Relaxed structures: Pm-3m HoHg(110) on Imm2 Cu2SnTe3(010)

4 cells of HoHg(110) on 3 of Cu2SnTe3(010), with [001] along [10-1]; the film is strained by +2.9% and +1.0% in the plane and −1.4% along its normal. The learned potential PET-MAD placed the film on the substrate, for up to three pairs of terminations. DFT then relaxed up to 6 Å on each side of the interface, with the rest of the substrate held and the rest of the film rigid, and the same atoms of each slab alone.

The interface (12 Cu, 20 Hg, 20 Ho, 6 Sn and 18 Te atoms), relaxed in r2SCAN+rVV10:
76
Lattice="4.3494 6.0386 0 -8.6988 6.0386 0 0 0 38.4" pbc="T T F"
Te -2.185 4.525 7.198
Te 2.164 4.525 7.198
Te -2.185 10.563 7.198
Cu -4.359 5.583 7.907
Cu -0.01 5.583 7.907
Cu -4.359 11.622 7.907
Te -0.007 1.366 9.647
Sn -2.182 3.203 9.602
Sn 2.167 3.203 9.602
Te -4.356 7.404 9.647
Te -0.007 7.404 9.647
Sn -2.182 9.242 9.602
Cu 0 0.004 11.834
Cu -4.349 6.043 11.834
Cu 0 6.043 11.834
Te -6.524 4.703 11.953
Te -2.175 4.703 11.953
Te 2.175 4.703 11.953
Te 0.009 1.767 13.647
Te -4.362 7.782 13.679
Cu -2.098 8.949 13.799
Cu -2.245 2.98 13.861
Cu 2.187 3.068 13.898
Te 0.027 7.542 13.972
Sn -4.425 6.165 15.92
Sn 0.02 0.42 16.012
Te -2.205 4.455 16.041
Te -2.254 10.369 15.999
Te 2.345 4.454 16.079
Sn 0.092 6.296 16.578
Cu -5.055 9.913 18.368
Cu -2.596 3.928 18.528
Te -5.186 7.261 18.479
Te -0.104 3.263 18.646
Cu -2.551 9.871 18.555
Ho -8.062 6.35 18.951
Te -0.275 8.979 19.74
Ho 0.004 5.92 20.117
Hg 2.944 5.251 20.833
Hg -2.907 5.588 20.82
Ho -3.912 8.678 20.775
Ho -1.781 2.294 20.941
Hg 1.404 2.586 21.078
Hg -6.302 5.264 21.152
Ho -4.275 3.591 23.069
Ho -8.273 6.517 23.113
Hg 1.196 6.673 23.157
Hg -0.788 3.666 23.386
Ho -1.863 6.541 23.37
Hg -4.96 6.706 23.382
Ho 2.405 3.764 23.488
Hg -2.955 9.552 23.523
Ho -1.926 2.179 25.903
Hg 1.336 2.179 25.903
Ho -6.275 5.199 25.903
Hg -3.013 5.199 25.903
Ho 0.249 5.199 25.903
Hg 3.511 5.199 25.903
Ho -4.1 8.218 25.903
Hg -0.838 8.218 25.903
Ho 0.253 0.673 28.502
Ho -4.097 3.693 28.502
Hg -0.84 3.688 28.509
Ho 2.427 3.693 28.502
Hg -5.19 6.708 28.509
Ho -1.922 6.712 28.502
Hg 1.335 6.708 28.509
Hg -3.015 9.727 28.509
Ho -1.927 2.177 31.062
Hg 1.337 2.179 31.1
Ho -6.276 5.197 31.062
Hg -3.013 5.198 31.1
Ho 0.248 5.197 31.062
Hg 3.511 5.198 31.1
Ho -4.101 8.216 31.062
Hg -0.838 8.217 31.1

The strained slab of Pm-3m HoHg(110) alone (20 Hg and 20 Ho atoms), relaxed in r2SCAN+rVV10:
40
Lattice="4.3494 6.0386 0 -8.6988 6.0386 0 0 0 24" pbc="T T F"
Ho -1.884 2.23 6.948
Ho -6.265 5.271 6.947
Ho 0.259 5.271 6.947
Ho -4.058 8.269 6.948
Hg 1.372 2.258 6.961
Hg -2.997 5.244 6.962
Hg 3.527 5.244 6.962
Hg -0.803 8.296 6.962
Ho 0.275 0.731 9.428
Ho -4.075 3.751 9.428
Hg -0.813 3.75 9.437
Ho 2.449 3.751 9.428
Hg -5.162 6.77 9.435
Ho -1.9 6.77 9.428
Hg 1.362 6.77 9.435
Hg -2.987 9.789 9.437
Ho -1.901 2.241 12.004
Hg 1.361 2.241 12.004
Ho -6.25 5.26 12.004
Hg -2.988 5.26 12.004
Ho 0.274 5.26 12.004
Hg 3.536 5.26 12.004
Ho -4.076 8.28 12.004
Hg -0.814 8.28 12.004
Ho 0.278 0.735 14.604
Ho -4.072 3.755 14.604
Hg -0.815 3.75 14.61
Ho 2.452 3.755 14.604
Hg -5.165 6.769 14.61
Ho -1.897 6.774 14.604
Hg 1.359 6.77 14.61
Hg -2.99 9.789 14.61
Ho -1.902 2.239 17.164
Hg 1.362 2.241 17.202
Ho -6.251 5.258 17.164
Hg -2.988 5.26 17.202
Ho 0.273 5.258 17.164
Hg 3.536 5.26 17.202
Ho -4.076 8.278 17.164
Hg -0.813 8.279 17.202
